Relaxed structures: P63/mmc TiSe(10-10) on I4/mmm Bi2O2Te(112)

5 cells of TiSe(10-10) on 3 of Bi2O2Te(112), with [0001] along [11-1]; the film is strained by +2.8% and −1.1% in the plane and −0.7% along its normal. The learned potential PET-MAD placed the film on the substrate, for up to three pairs of terminations. DFT then relaxed up to 6 Å on each side of the interface, with the rest of the substrate held and the rest of the film rigid, and the same atoms of each slab alone.

The interface (54 Bi, 54 O, 40 Se, 27 Te and 40 Ti atoms), relaxed in r2SCAN+rVV10:
215
Lattice="0 6.9438 0 -16.8843 0 0 0 0 48" pbc="T T F"
Bi -14.071 0.49 6.859
Bi -8.443 0.49 6.859
Bi -2.815 0.49 6.859
Te -11.262 2.127 7.116
Te -5.634 2.127 7.116
Te -0.006 2.127 7.116
O -15.401 5.734 7.294
O -12.743 5.734 7.293
O -9.773 5.734 7.294
O -7.115 5.734 7.293
O -4.145 5.734 7.294
O -1.487 5.734 7.293
Bi -14.073 4.105 7.991
Bi -8.445 4.105 7.991
Bi -2.817 4.105 7.991
Bi -11.258 6.269 8.823
Bi -5.63 6.269 8.823
Bi -0.002 6.269 8.823
Te -14.072 1.046 9.745
Te -8.444 1.046 9.745
Te -2.816 1.046 9.745
O -15.459 4.499 9.758
O -12.686 4.499 9.756
O -9.83 4.499 9.758
O -7.058 4.499 9.756
O -4.202 4.499 9.758
O -1.43 4.499 9.756
Bi -11.257 2.866 10.484
Bi -5.629 2.866 10.484
Bi -0.001 2.866 10.484
Bi -14.07 5.064 11.53
Bi -8.442 5.064 11.53
Bi -2.814 5.064 11.53
O -15.477 3.371 12.318
O -12.663 3.371 12.318
O -9.849 3.371 12.318
O -7.035 3.371 12.318
O -4.221 3.371 12.318
O -1.407 3.371 12.318
Te -11.256 6.842 12.318
Te -5.628 6.842 12.318
Te 0 6.842 12.318
Bi -14.07 1.677 13.106
Bi -8.442 1.677 13.106
Bi -2.814 1.677 13.106
Bi -11.256 3.924 14.102
Bi -5.628 3.924 14.102
Bi 0 3.924 14.102
O -15.477 2.23 14.891
O -12.663 2.23 14.891
O -9.849 2.23 14.891
O -7.035 2.23 14.891
O -4.221 2.23 14.891
O -1.407 2.23 14.891
Te -14.07 5.702 14.891
Te -8.442 5.702 14.891
Te -2.814 5.702 14.891
Bi -11.256 0.536 15.679
Bi -5.628 0.536 15.679
Bi 0 0.536 15.679
Bi -14.07 2.784 16.675
Bi -8.442 2.784 16.675
Bi -2.814 2.784 16.675
O -15.477 1.09 17.463
O -12.663 1.09 17.463
O -9.849 1.09 17.463
O -7.035 1.09 17.463
O -4.221 1.09 17.463
O -1.407 1.09 17.463
Te -11.256 4.562 17.463
Te -5.628 4.562 17.463
Te 0 4.562 17.463
Bi -14.07 6.34 18.252
Bi -8.442 6.34 18.252
Bi -2.814 6.34 18.252
Bi -11.256 1.643 19.248
Bi -5.628 1.643 19.248
Bi 0 1.643 19.248
Te -14.07 3.421 20.036
Te -8.442 3.421 20.036
Te -2.814 3.421 20.036
O -15.477 6.893 20.036
O -12.663 6.893 20.036
O -9.849 6.893 20.036
O -7.035 6.893 20.036
O -4.221 6.893 20.036
O -1.407 6.893 20.036
Bi -11.256 5.199 20.824
Bi -5.628 5.199 20.824
Bi 0 5.199 20.824
Bi -14.07 0.503 21.82
Bi -8.442 0.503 21.82
Bi -2.814 0.503 21.82
Te -11.256 2.281 22.608
Te -5.628 2.281 22.608
Te 0 2.281 22.608
O -15.477 5.753 22.608
O -12.663 5.753 22.608
O -9.849 5.753 22.608
O -7.035 5.753 22.608
O -4.221 5.753 22.608
O -1.407 5.753 22.608
Bi -8.441 4.02 23.467
Bi -14.064 4.067 23.474
Bi -2.817 4.067 23.473
Bi -11.227 6.375 24.291
Bi -5.656 6.375 24.291
Bi 0.001 6.413 24.292
Te -8.441 1.08 25.119
Te -14.091 1.136 25.198
Te -2.792 1.136 25.198
O -15.469 4.717 25.207
O -12.65 4.678 25.208
O -9.852 4.654 25.213
O -7.031 4.653 25.211
O -4.232 4.679 25.211
O -1.415 4.717 25.204
Bi -11.308 2.995 26.079
Bi -5.569 2.996 26.079
Bi -16.882 3.101 26.061
Bi -8.439 5.027 26.961
Bi -14.057 5.148 27.001
Bi -2.819 5.15 27.001
O -9.766 3.443 27.59
O -7.108 3.447 27.592
O -12.759 3.525 27.627
O -4.113 3.524 27.625
O -15.451 3.632 27.634
O -1.423 3.637 27.638
Bi -8.435 1.914 28.593
Bi -14.223 2.014 28.577
Bi -2.649 2.015 28.576
Te -16.878 0.108 28.911
Te -11.448 0.862 29.153
Te -5.42 0.862 29.154
Se -16.874 4.127 30.442
Se -10.083 4.584 30.385
Se -6.78 4.583 30.385
Se -13.514 4.833 30.367
Se -3.351 4.834 30.367
Ti -11.967 2.872 31.281
Ti -4.896 2.872 31.28
Ti -15.499 6.167 31.375
Ti -1.365 6.167 31.373
Ti -14.919 2.952 31.496
Ti -8.432 2.977 31.484
Ti -1.944 2.952 31.496
Ti -11.653 6.249 31.482
Ti -5.211 6.249 31.483
Ti -8.431 6.164 31.652
Se -13.516 0.986 32.261
Se -3.348 0.986 32.261
Se -16.874 1.215 32.305
Se -10.09 1.164 32.327
Se -6.773 1.164 32.328
Se -11.792 4.53 33.362
Se -5.071 4.529 33.363
Se -15.178 4.572 33.416
Se -1.686 4.572 33.415
Se -8.432 4.511 33.476
Ti -13.5 2.781 34.151
Ti -3.362 2.78 34.152
Ti -16.873 6.348 34.163
Ti -10.12 6.32 34.222
Ti -6.742 6.32 34.223
Ti -13.455 6.301 34.323
Ti -3.409 6.301 34.323
Ti -16.875 2.827 34.392
Ti -10.116 2.801 34.363
Ti -6.748 2.801 34.364
Se -15.176 1.078 35.279
Se -11.811 1.087 35.285
Se -8.432 1.069 35.312
Se -5.052 1.088 35.285
Se -1.688 1.077 35.279
Se -16.873 4.564 36.323
Se -13.496 4.564 36.323
Se -10.119 4.564 36.323
Se -6.742 4.564 36.323
Se -3.365 4.564 36.323
Ti -15.186 2.869 37.321
Ti -11.809 2.869 37.321
Ti -8.432 2.869 37.321
Ti -5.055 2.869 37.321
Ti -1.679 2.869 37.321
Ti -15.186 6.255 37.323
Ti -11.809 6.255 37.323
Ti -8.432 6.255 37.323
Ti -5.055 6.255 37.323
Ti -1.678 6.255 37.323
Se -16.875 1.091 38.103
Se -13.498 1.091 38.103
Se -10.121 1.091 38.103
Se -6.744 1.091 38.103
Se -3.367 1.091 38.103
Se -15.185 4.564 39.44
Se -11.808 4.564 39.44
Se -8.431 4.564 39.44
Se -5.055 4.564 39.44
Se -1.678 4.564 39.44
Ti -16.874 2.629 39.972
Ti -13.498 2.629 39.972
Ti -10.121 2.629 39.972
Ti -6.744 2.629 39.972
Ti -3.367 2.629 39.972
Ti -16.876 6.493 39.973
Ti -13.499 6.493 39.973
Ti -10.122 6.493 39.973
Ti -6.745 6.493 39.973
Ti -3.369 6.493 39.973
Se -15.186 1.091 41.246
Se -11.809 1.091 41.246
Se -8.432 1.091 41.246
Se -5.055 1.091 41.246
Se -1.678 1.091 41.246

The strained slab of P63/mmc TiSe(10-10) alone (40 Se and 40 Ti atoms), relaxed in r2SCAN+rVV10:
80
Lattice="0 6.9438 0 -16.8843 0 0 0 0 24" pbc="T T F"
Se -16.867 4.585 6.561
Se -13.491 4.586 6.561
Se -10.114 4.587 6.561
Se -6.737 4.587 6.561
Se -3.36 4.586 6.561
Ti -15.178 3.021 7.808
Ti -11.802 3.021 7.807
Ti -8.426 3.021 7.808
Ti -5.049 3.021 7.807
Ti -1.673 3.021 7.808
Ti -15.18 6.152 7.808
Ti -11.803 6.152 7.809
Ti -8.426 6.152 7.808
Ti -5.048 6.152 7.809
Ti -1.671 6.152 7.808
Se -16.867 1.115 8.288
Se -13.491 1.114 8.288
Se -10.114 1.114 8.288
Se -6.737 1.114 8.288
Se -3.36 1.114 8.288
Se -15.178 4.586 9.679
Se -11.801 4.585 9.679
Se -8.424 4.586 9.679
Se -5.047 4.585 9.679
Se -1.67 4.586 9.679
Ti -16.866 2.807 10.362
Ti -13.49 2.807 10.361
Ti -10.112 2.807 10.36
Ti -6.736 2.807 10.36
Ti -3.358 2.807 10.361
Ti -16.866 6.365 10.359
Ti -13.489 6.365 10.36
Ti -10.112 6.365 10.361
Ti -6.736 6.365 10.361
Ti -3.36 6.365 10.36
Se -15.178 1.114 11.431
Se -11.801 1.114 11.431
Se -8.424 1.114 11.431
Se -5.047 1.114 11.431
Se -1.67 1.114 11.431
Se -16.867 4.588 12.501
Se -13.49 4.588 12.501
Se -10.114 4.588 12.501
Se -6.737 4.588 12.501
Se -3.36 4.588 12.501
Ti -15.18 2.893 13.499
Ti -11.803 2.893 13.499
Ti -8.426 2.893 13.499
Ti -5.05 2.893 13.499
Ti -1.673 2.893 13.499
Ti -15.18 6.279 13.501
Ti -11.803 6.279 13.501
Ti -8.426 6.279 13.501
Ti -5.05 6.279 13.501
Ti -1.673 6.279 13.501
Se -16.869 1.115 14.281
Se -13.492 1.115 14.281
Se -10.115 1.115 14.281
Se -6.739 1.115 14.281
Se -3.362 1.115 14.281
Se -15.18 4.587 15.618
Se -11.803 4.587 15.618
Se -8.426 4.587 15.618
Se -5.049 4.587 15.618
Se -1.672 4.587 15.618
Ti -16.869 2.653 16.151
Ti -13.492 2.653 16.151
Ti -10.115 2.653 16.151
Ti -6.738 2.653 16.151
Ti -3.361 2.653 16.151
Ti -16.87 6.517 16.151
Ti -13.493 6.517 16.151
Ti -10.117 6.517 16.151
Ti -6.74 6.517 16.151
Ti -3.363 6.517 16.151
Se -15.18 1.115 17.424
Se -11.803 1.115 17.424
Se -8.426 1.115 17.424
Se -5.049 1.115 17.424
Se -1.673 1.115 17.424
